Relaxed crystal structures

TlSO2Br (Pmmn), relaxed in r2SCAN+rVV10:
{"group": "Pmmn", "origin": 2, "cell": {"a": 5.26, "b": 5.906, "c": 7.28}, "sites": [["Tl", "2a", 0.25, 0.25, 0.242], ["S", "2a", 0.25, 0.25, 0.7474], ["Br", "2b", 0.25, 0.75, 0.4307], ["O", "4e", 0.25, 0.0434, 0.8581]]}

Hf3O2Se2S2 (P-3m1), relaxed in r2SCAN+rVV10:
{"group": "P-3m1", "cell": {"a": 3.631, "c": 15.307}, "sites": [["Hf", "1a", 0, 0, 0], ["S", "2d", "1/3", "2/3", 0.0939], ["Se", "2c", 0, 0, 0.2993], ["Hf", "2d", "2/3", "1/3", 0.4064], ["O", "2d", "1/3", "2/3", 0.4525]]}

Th3O5S (P-3m1), relaxed in r2SCAN+rVV10:
{"group": "P-3m1", "cell": {"a": 3.985, "c": 22.051}, "sites": [["Th", "2d", "1/3", "2/3", 0.0725], ["Th", "2c", 0, 0, 0.2176], ["Th", "2d", "2/3", "1/3", 0.3628], ["O", "2d", "2/3", "1/3", 0.0365], ["O", "2c", 0, 0, 0.1085], ["O", "2d", "1/3", "2/3", 0.1816], ["O", "2d", "2/3", "1/3", 0.2538], ["O", "2c", 0, 0, 0.3265], ["S", "2d", "1/3", "2/3", 0.4318]]}

Pa2O4S (R-3m), relaxed in r2SCAN+rVV10:
{"group": "R-3m", "cell": {"a": 3.859, "c": 53.03}, "sites": [["Pa", "6c", 0, 0, 0.3631], ["Pa", "6c", 0, 0, 0.4417], ["O", "6c", 0, 0, 0.6804], ["O", "6c", 0, 0, 0.037], ["O", "6c", 0, 0, 0.4024], ["O", "6c", 0, 0, 0.7678], ["S", "6c", 0, 0, 0.1384]]}

Pa2ZrO6S (P-3m1), relaxed in r2SCAN+rVV10:
{"group": "P-3m1", "cell": {"a": 3.818, "c": 23.264}, "sites": [["Pa", "2d", "1/3", "2/3", 0.0688], ["Pa", "2d", "1/3", "2/3", 0.2483], ["Zr", "2c", 0, 0, 0.3756], ["O", "2d", "2/3", "1/3", 0.0318], ["O", "2c", 0, 0, 0.0864], ["O", "2d", "1/3", "2/3", 0.1585], ["O", "2d", "2/3", "1/3", 0.2311], ["O", "2c", 0, 0, 0.2858], ["O", "2d", "1/3", "2/3", 0.3467], ["S", "2d", "2/3", "1/3", 0.4349]]}

Pa2ZrO5S2 (P3m1), relaxed in r2SCAN+rVV10:
{"group": "P3m1", "cell": {"a": 3.82, "c": 26.323}, "sites": [["Pa", "1b", "1/3", "2/3", 0.061], ["Pa", "1b", "1/3", "2/3", 0.2196], ["Pa", "1c", "2/3", "1/3", 0.9394], ["Pa", "1c", "2/3", "1/3", 0.7808], ["Zr", "1a", 0, 0, 0.3321], ["Zr", "1a", 0, 0, 0.551], ["O", "1c", "2/3", "1/3", 0.0284], ["O", "1a", 0, 0, 0.0766], ["O", "1b", "1/3", "2/3", 0.1403], ["O", "1c", "2/3", "1/3", 0.2045], ["O", "1a", 0, 0, 0.2528], ["O", "1b", "1/3", "2/3", 0.3066], ["O", "1b", "1/3", "2/3", 0.9722], ["O", "1a", 0, 0, 0.924], ["O", "1c", "2/3", "1/3", 0.8601], ["O", "1b", "1/3", "2/3", 0.7959], ["S", "1c", "2/3", "1/3", 0.3845], ["S", "1b", "1/3", "2/3", 0.499], ["S", "1c", "2/3", "1/3", 0.6032], ["S", "1a", 0, 0, 0.7196]]}

Hf3O4S2 (P-3m1), relaxed in r2SCAN+rVV10:
{"group": "P-3m1", "cell": {"a": 3.584, "c": 23.642}, "sites": [["Hf", "1a", 0, 0, 0], ["Hf", "2d", "1/3", "2/3", 0.1227], ["Hf", "2d", "2/3", "1/3", 0.2452], ["Hf", "1b", 0, 0, 0.5], ["O", "2d", "1/3", "2/3", 0.0305], ["O", "2c", 0, 0, 0.0922], ["O", "2d", "2/3", "1/3", 0.1534], ["O", "2d", "1/3", "2/3", 0.2147], ["S", "2c", 0, 0, 0.3079], ["S", "2d", "1/3", "2/3", 0.4383]]}
